Relaxed structures: Ir(111) on ZrO2(−111) (baddeleyite structure)

The metal film is strained to fit the substrate, and the learned potential PET-MAD placed it. DFT then relaxed the substrate's upper half and the film's two nearest planes, with the rest of the film rigid.

The substrate's slab alone (24 O and 12 Zr atoms), relaxed in r2SCAN+rVV10:
36
Lattice="6.7546 0 0 3.2547 6.5657 0 0 0 28.275" pbc="T T F"
O 1.728 1.572 5.5
O 4.702 2.448 5.938
O 3.224 5.801 6.017
Zr 6.711 1.498 6.373
O 6.868 3.634 6.358
Zr 4.855 4.407 6.643
O 6.225 6 6.698
Zr 3.099 1.501 6.938
Zr 8.191 5.115 6.913
O 2.896 3.671 7.44
O 5.1 0.525 7.634
O 1.13 1.45 7.989
O 5.102 4.09 8.623
O 7.905 4.805 9.001
O 3.37 1.708 9.226
Zr 3.125 3.917 9.546
O 3.343 5.962 9.634
Zr 4.875 0.289 9.808
Zr 1.389 0.954 9.969
O 6.174 1.872 10.137
Zr 6.377 3.922 10.245
O 6.173 6.104 10.552
O 1.613 3.013 10.78
O 4.412 3.739 11.163
O 8.396 6.373 11.793
O 1.174 0.722 12.14
O 6.623 4.152 12.352
Zr 8.089 2.703 12.861
Zr 6.431 6.318 12.851
O 3.299 1.82 13.087
Zr 4.667 3.414 13.143
O 2.654 4.186 13.422
Zr 9.572 6.323 13.407
O 6.303 2.013 13.759
O 4.82 5.374 13.851
O 7.8 6.25 14.286

The strained film alone (28 Ir atoms), relaxed in r2SCAN+rVV10:
28
Lattice="6.7546 0 0 3.2547 6.5657 0 0 0 28.275" pbc="T T F"
Ir 6.748 0.654 16.655
Ir 2.388 1.592 16.655
Ir 4.783 2.53 16.655
Ir 7.178 3.468 16.655
Ir 2.818 4.406 16.655
Ir 5.213 5.344 16.655
Ir 7.608 6.282 16.655
Ir 1.487 0.303 18.83
Ir 3.882 1.241 18.83
Ir 6.277 2.179 18.83
Ir 1.917 3.117 18.83
Ir 4.312 4.054 18.83
Ir 6.707 4.992 18.83
Ir 9.102 5.931 18.83
Ir 5.365 0.899 21
Ir 1.005 1.837 21
Ir 3.4 2.775 21
Ir 5.795 3.713 21
Ir 8.19 4.651 21
Ir 3.83 5.589 21
Ir 6.225 6.527 21
Ir 6.818 0.587 23.214
Ir 2.459 1.525 23.214
Ir 4.853 2.463 23.214
Ir 7.248 3.401 23.214
Ir 2.888 4.338 23.214
Ir 5.283 5.276 23.214
Ir 7.678 6.214 23.214
